Relaxed surfaces of NiCd21Se22 (P-1)

Miller indices refer to the conventional cell with roughly a = 11.3 Å, b = 10.7 Å, c = 10.7 Å, alpha = 86.4°, beta = 105.1°, gamma = 57.8°. A slab's termination, or an adsorbate's site, needn't be the most stable one. Unless it was free, the lattice is the bulk crystal's, which may come from another functional.

A (001) slab (42 Cd, 2 Ni and 44 Se atoms), relaxed in r2SCAN with the first 48 atoms held:
88
Lattice="10.6147 0 0 4.6389 9.6167 0 0 0 33.4782" pbc="T T F"
Cd 11.392 3.812 11.792
Cd 8.357 8.64 11.762
Se 1.895 1.218 11.915
Se 10.011 6.338 11.885
Ni 0 0 12.718
Se 9.264 1.991 12.653
Cd 7.627 4.808 12.718
Se 5.989 7.625 12.783
Se 13.359 8.399 13.521
Se 5.242 3.278 13.551
Cd 3.861 5.805 13.644
Cd 6.896 0.977 13.674
Se 12.113 4.316 14.437
Cd 3.028 1.892 14.466
Cd 10.597 6.679 14.562
Se 9.352 9.186 14.594
Se 8.273 5.221 15.217
Cd 9.92 2.861 15.378
Cd 6.864 7.726 15.428
Se 0.914 0.597 15.661
Se 4.611 6.24 16.281
Cd 13.773 8.692 16.287
Se 7.725 1.551 16.364
Cd 6.119 3.862 16.368
Cd 2.315 4.797 17.111
Se 11.536 7.127 17.11
Cd 5.326 0.022 17.175
Se 3.867 2.589 17.297
Se 7.692 8.055 18.059
Cd 1.594 1.006 18.181
Se 10.638 3.517 18.246
Cd 9.244 5.847 18.245
Cd 5.439 6.782 18.988
Se 14.448 9.094 18.992
Cd 8.401 1.952 19.069
Se 6.948 4.405 19.076
Se 6.005 0.43 19.695
Cd 4.695 2.919 19.928
Cd 12.254 7.784 19.978
Se 3.286 5.423 20.139
Se 2.207 1.458 20.762
Cd 11.577 3.965 20.794
Se 10.061 6.329 20.919
Cd 8.531 8.753 20.89
Cd 0.024 0.051 21.682
Cd 7.697 4.84 21.712
Se 8.815 2.246 21.835
Se 6.316 7.366 21.805
Se 3.918 5.733 6.479
Se 7.175 2.654 6.709
Se 10.855 7.916 7.147
Cd 13.419 7.803 7.539
Cd 6.155 4.896 7.572
Cd 5.801 0.737 7.943
Cd 2.512 4.398 8.166
Se 3.51 1.988 8.592
Se 7.186 7.465 8.573
Cd 8.747 2.374 8.748
Se 10.718 4.074 9.113
Cd 9.69 6.558 9.092
Cd 1.622 0.317 9.296
Se 14.263 9.534 9.293
Se 6.947 4.07 10.272
Cd 5.561 6.474 10.357
Se 5.917 0.209 10.801
Se 3.116 5.616 10.756
Cd 4.74 2.704 10.899
Cd 12.456 7.978 11.026
Ni 6.902 0.954 22.567
Se 5.53 2.931 22.605
Cd 3.888 6.156 22.566
Se 12.938 8.65 22.698
Se 11.953 4.211 23.529
Se 9.751 9.251 23.478
Cd 3.244 2.095 23.816
Cd 10.787 6.729 23.902
Cd 9.95 2.532 24.329
Se 8.297 5.414 24.44
Cd 7.015 7.772 24.369
Se 1.312 0.533 24.504
Se 4.537 6.607 25.057
Cd 6.058 4.352 25.172
Cd 6.203 1.249 25.271
Cd 13.314 8.589 25.52
Cd 2.586 4.894 25.975
Se 8.55 1.475 26.299
Se 4.326 2.866 26.433
Se 11.568 6.845 26.486

A (001) slab (42 Cd, 2 Ni and 44 Se atoms), relaxed in r2SCAN with the first 48 atoms held:
88
Lattice="10.6147 0 0 4.6389 9.6167 0 0 0 33.4572" pbc="T T F"
Se 9.264 1.991 11.704
Ni 0 0 11.769
Cd 7.627 4.808 11.769
Se 5.989 7.625 11.833
Se 5.242 3.278 12.601
Se 13.359 8.399 12.571
Cd 6.896 0.977 12.724
Cd 3.861 5.805 12.695
Cd 3.028 1.892 13.517
Se 12.113 4.316 13.487
Cd 10.597 6.679 13.613
Se 9.352 9.186 13.644
Se 8.273 5.221 14.267
Cd 9.92 2.861 14.429
Cd 6.864 7.726 14.478
Se 0.914 0.597 14.711
Se 4.611 6.24 15.331
Cd 13.773 8.692 15.338
Se 7.725 1.551 15.414
Cd 6.119 3.862 15.419
Cd 5.326 0.022 16.226
Cd 2.315 4.797 16.162
Se 11.536 7.127 16.161
Se 3.867 2.589 16.347
Se 7.692 8.055 17.11
Cd 1.594 1.006 17.232
Se 10.638 3.517 17.297
Cd 9.244 5.847 17.296
Cd 5.439 6.782 18.038
Se 14.448 9.094 18.043
Cd 8.401 1.952 18.12
Se 6.948 4.405 18.126
Se 6.005 0.43 18.746
Cd 4.695 2.919 18.979
Cd 12.254 7.784 19.029
Se 3.286 5.423 19.19
Se 2.207 1.458 19.813
Cd 11.577 3.965 19.844
Cd 8.531 8.753 19.94
Se 10.061 6.329 19.97
Cd 0.024 0.051 20.733
Cd 7.697 4.84 20.763
Se 8.815 2.246 20.886
Se 6.316 7.366 20.856
Se 5.57 3.019 21.624
Ni 6.92 1.028 21.689
Cd 3.932 5.836 21.689
Se 12.909 8.653 21.753
Se 11.176 7.43 7.174
Se 3.708 2.418 7.446
Cd 12.73 5.102 7.601
Cd 9.552 9.609 7.582
Se 9.751 0.067 7.737
Se 7.405 8.035 8.12
Cd 1.445 1.273 8.178
Se 10.649 3.72 8.17
Cd 9.13 5.984 8.248
Cd 8.406 1.832 9.124
Se 7.161 4.192 9.242
Cd 4.914 7.948 9.328
Cd 4.769 3.118 9.816
Se 3.399 5.772 9.779
Cd 12.009 7.71 9.787
Se 6.026 0.453 10.038
Cd 8.312 8.67 10.694
Cd 11.214 3.807 10.848
Se 1.875 1.243 10.978
Se 9.966 6.347 11.024
Se 12.207 4.298 22.433
Se 9.684 9.402 22.479
Cd 10.959 6.837 22.609
Cd 3.247 1.974 22.764
Se 0.894 0.575 23.419
Cd 6.79 7.527 23.641
Cd 10.165 2.934 23.67
Se 8.16 4.872 23.678
Cd 6.645 2.697 24.13
Se 4.398 6.452 24.215
Cd 13.768 8.812 24.334
Cd 2.429 4.661 25.209
Se 4.154 2.61 25.338
Se 11.525 6.924 25.288
Cd 10.114 9.371 25.28
Se 7.783 0.961 25.72
Cd 2.006 1.035 25.875
Cd 9.443 5.543 25.857
Se 7.851 8.227 26.011
Se 10.997 3.215 26.283

A (011) slab (42 Cd, 2 Ni and 44 Se atoms), relaxed in r2SCAN with the first 36 atoms held:
88
Lattice="11.3222 0 0 -2.7794 11.8162 0 0 0 28.9947" pbc="T T F"
Se 5.488 7.465 11.438
Se 0.078 7.679 11.449
Cd 2.793 7.703 11.411
Cd -0.037 10.38 11.965
Cd 5.637 10.428 12.068
Se 2.771 10.463 12.068
Se 8.499 10.209 12.172
Se 8.391 1.469 12.348
Cd 5.598 1.345 12.767
Cd -0.105 1.386 12.759
Se 2.723 1.179 12.852
Cd 8.422 4.067 13.426
Se -0.055 4.191 13.375
Se 5.572 4.029 13.472
Cd 2.756 4.117 13.498
Cd 5.595 6.84 14.112
Se 2.78 6.927 14.138
Se 8.406 6.765 14.236
Cd -0.07 6.889 14.185
Cd 2.753 9.612 14.843
Se 5.628 9.777 14.759
Cd 8.456 9.571 14.852
Se -0.04 9.487 15.263
Se -0.148 0.747 15.439
Cd 2.714 0.528 15.542
Se 5.58 0.493 15.543
Cd 8.388 0.576 15.645
Cd -0.087 3.327 16.204
Cd 5.558 3.253 16.2
Se 8.273 3.277 16.161
Se 2.864 3.492 16.173
Se -0.099 5.873 16.908
Cd 2.707 6.178 16.866
Cd 8.452 6.204 16.917
Se 5.577 6.423 16.876
Se 8.844 9.043 17.545
Se 2.605 3.117 7.041
Se 6.044 5.884 7.221
Se 8.68 2.316 7.599
Cd -0.092 2.969 7.58
Cd 5.097 3.56 7.924
Cd 8.313 4.9 8.117
Cd 2.377 5.54 8.075
Se -0.38 5.612 8.082
Se 8.663 8.703 8.414
Se 2.622 8.075 8.522
Cd 5.523 8.031 8.681
Cd -0.053 8.401 8.74
Se 0.253 11.275 9.215
Se 5.459 10.597 9.251
Cd 8.218 11.023 9.416
Cd 2.882 11.206 9.434
Cd 2.605 1.984 9.74
Ni 8.547 1.968 9.945
Se 6.174 2.144 9.871
Se -0.398 1.748 10.077
Se 2.83 4.458 10.674
Cd -0.152 4.977 10.743
Se 8.367 5.124 10.828
Cd 5.623 4.792 10.91
Cd 8.437 7.76 11.007
Se 2.334 8.849 17.506
Ni -0.037 8.989 17.601
Cd 5.421 8.858 17.851
Se 5.513 11.419 18.258
Cd 2.743 11.589 18.309
Se 2.793 0.318 18.431
Cd 8.316 11.547 18.47
Cd 2.178 2.865 18.768
Se -0.483 2.357 19.01
Se 5.813 3.021 19.234
Cd 4.951 5.495 19.465
Cd -0.016 5.86 19.58
Se 8.672 5.753 19.674
Se 0.093 8.576 19.972
Cd 8.335 3.167 20.142
Cd 7.956 8.223 20.12
Se 2.375 5.005 20.21
Cd 2.741 8.7 20.257
Se 5.231 7.839 20.526
Cd 4.334 1.704 20.915
Cd -0.585 10.926 20.947
Se 3.005 11.222 21.122
Cd 5.596 11.685 21.067
Se 8.059 10.541 21.232
Cd 0.073 1.812 21.633
Se 8.938 2.073 22.423
Se 2.422 1.175 22.547

A (01-1) slab (42 Cd, 2 Ni and 44 Se atoms), relaxed in r2SCAN with the first 34 atoms held:
88
Lattice="11.3222 0 0 -2.8969 15.2722 0 0 0 26.7091" pbc="T T F"
Se 2.665 8.979 11.072
Se -0.034 2.234 11.279
Cd 2.792 2.63 11.417
Cd 8.495 2.633 11.458
Se 5.62 2.695 11.633
Cd 2.772 11.548 12.046
Se -0.043 11.585 11.962
Cd 8.429 11.626 12.006
Se 5.583 11.66 12.136
Se 2.749 5.202 12.404
Cd 5.611 5.276 12.634
Cd -0.037 5.384 12.601
Se 8.477 5.272 12.67
Se 2.754 14.232 12.824
Cd 5.629 14.244 13.046
Cd -0.116 14.19 13.066
Se 5.627 7.936 13.336
Se 8.401 14.191 13.373
Cd 2.822 7.937 13.643
Cd 8.399 7.883 13.663
Se -0.049 7.895 13.885
Se 8.447 1.583 14.039
Cd 5.639 1.471 14.109
Cd -0.008 1.579 14.075
Se 2.853 1.653 14.305
Se 8.444 10.467 14.573
Se 2.749 10.542 14.747
Cd 5.599 10.501 14.703
Cd -0.067 10.579 14.664
Se -0.018 4.16 15.076
Cd 2.81 4.225 15.293
Cd 8.43 4.222 15.251
Se 5.637 4.621 15.43
Se 0.041 13.148 15.637
Se 2.74 7.742 7.338
Se -0.721 10.497 7.336
Se 5.539 1.185 7.916
Cd 0.32 8.245 7.95
Cd 3.056 10.037 8.444
Se 5.796 10.206 8.441
Cd 8.001 1.357 8.487
Se 8.834 3.786 8.625
Cd 8.391 10.33 8.578
Se 2.614 3.8 8.714
Cd 5.32 3.593 8.976
Cd 0.07 3.801 9.064
Se 2.662 12.524 9.228
Cd -0.051 12.301 9.307
Cd 5.634 12.581 9.549
Se 8.695 13.062 9.565
Cd 2.908 6.29 9.666
Se 5.756 6.092 9.771
Se -0.307 6.493 9.877
Cd 8.358 6.234 10.052
Cd 2.269 15.209 10.211
Se 6.201 15.078 10.262
Ni -2.784 15.254 10.422
Se 2.474 0.068 10.655
Cd 5.645 8.941 10.868
Se 8.554 9.003 10.924
Cd -0.061 8.922 11.295
Cd 2.767 13.205 15.414
Se 5.474 13.125 15.785
Cd 8.382 13.186 15.841
Se 3.128 6.787 16.054
Ni 5.489 6.873 16.287
Se 7.827 7.049 16.447
Cd 0.436 6.918 16.498
Cd 8.566 0.621 16.657
Se 5.909 0.362 16.832
Se 11.169 0.763 16.938
Cd 2.695 0.565 17.044
Se 5.333 9.065 17.144
Cd 8.394 9.546 17.16
Cd 2.756 9.826 17.402
Se 0.043 9.603 17.481
Cd 5.532 3.054 17.646
Cd 0.282 3.262 17.733
Se 2.988 3.054 17.995
Se 8.091 3.069 18.084
Cd 5.637 11.797 18.132
Cd 8.924 5.498 18.222
Se 8.232 11.921 18.268
Cd -0.351 12.09 18.265
Se 0.063 5.67 18.793
Cd 2.385 13.882 18.759
Se 3.427 11.63 19.373
Se -0.035 14.385 19.372

A (110) slab (42 Cd, 2 Ni and 44 Se atoms), relaxed in r2SCAN with the first 48 atoms held:
88
Lattice="10.6355 0 0 3.6876 9.9536 0 0 0 33.2208" pbc="T T F"
Cd 4.449 6.442 11.589
Se 13.034 8.41 11.996
Cd 10.569 9.765 12.003
Se 4.554 1.394 12.124
Cd 2.278 3.122 12.417
Se 10.565 5.052 12.669
Cd 8.326 6.535 12.853
Se 6.173 8.058 12.999
Ni 0 0 13.29
Se 8.151 1.896 13.581
Cd 5.997 3.419 13.728
Se 3.758 4.901 13.912
Cd 12.046 6.832 14.163
Se 9.769 8.559 14.457
Cd 3.754 0.189 14.578
Se 1.29 1.543 14.584
Cd 9.874 3.511 14.992
Se 13.722 8.736 15.278
Se 7.458 5.301 15.394
Cd 5.259 6.999 15.451
Cd 7.637 0.37 15.862
Se 5.148 2.058 16.219
Cd 3.054 3.835 16.402
Se 11.363 5.321 16.465
Cd 8.984 7.138 16.756
Se 6.694 8.869 17.016
Cd 0.766 0.546 17.177
Se 9.136 2.153 17.406
Cd 6.879 3.861 17.61
Se 4.331 5.84 17.92
Cd 12.821 7.324 18.073
Se 10.674 8.808 18.226
Cd 4.439 0.834 18.537
Se 2.182 2.541 18.74
Cd 10.552 4.149 18.969
Se 8.312 5.778 19.13
Cd 6.022 7.51 19.391
Cd 8.264 0.859 19.744
Se 3.642 9.327 19.681
Se 6.17 2.637 19.927
Cd 3.681 4.324 20.284
Cd 9.746 7.649 20.696
Se 7.547 9.347 20.752
Se 11.919 5.911 20.868
Cd 1.444 1.183 21.154
Se 10.028 3.151 21.562
Cd 7.564 4.506 21.568
Se 5.236 6.089 21.689
Se 6.375 5.1 6.823
Se 12.649 7.339 7.184
Cd 4.015 5.779 7.709
Se 3.935 1.787 7.811
Cd 7.55 3.204 8.153
Se 10.199 3.542 8.485
Cd 1.452 1.66 8.73
Cd 9.046 9.784 8.683
Cd 11.168 5.951 8.824
Se 5.355 8.655 8.842
Cd 7.079 6.522 8.912
Cd 13.276 8.782 9.325
Se 7.703 0.859 9.372
Cd 4.829 3.018 9.96
Se 9.264 7.541 9.951
Se 2.912 4.91 10.084
Se 6.775 4.592 10.891
Cd 6.454 9.687 10.987
Cd 9.182 3.186 11.184
Se 0.548 1.349 11.359
Cd 3.018 7.74 22.072
Se 11.242 9.814 22.209
Se 3.174 2.824 22.467
Ni 11.462 4.56 22.809
Cd 5.193 1.03 22.878
Se 8.772 7.068 23.457
Se 4.505 9.595 23.451
Cd 9.162 1.319 24.01
Se 6.706 3.352 23.992
Se 12.724 6.077 24.14
Cd 4.732 5.18 24.211
Cd 10.926 8.158 24.481
Cd 8.67 4.836 24.691
Cd 6.745 8.34 24.699
Cd 2.238 1.737 24.764
Se 10.818 3.382 24.831
Se 4.38 0.524 25.438
Cd 3.434 8.275 25.854
Se 12.049 9.785 26.16
Se 5.403 6.726 26.276
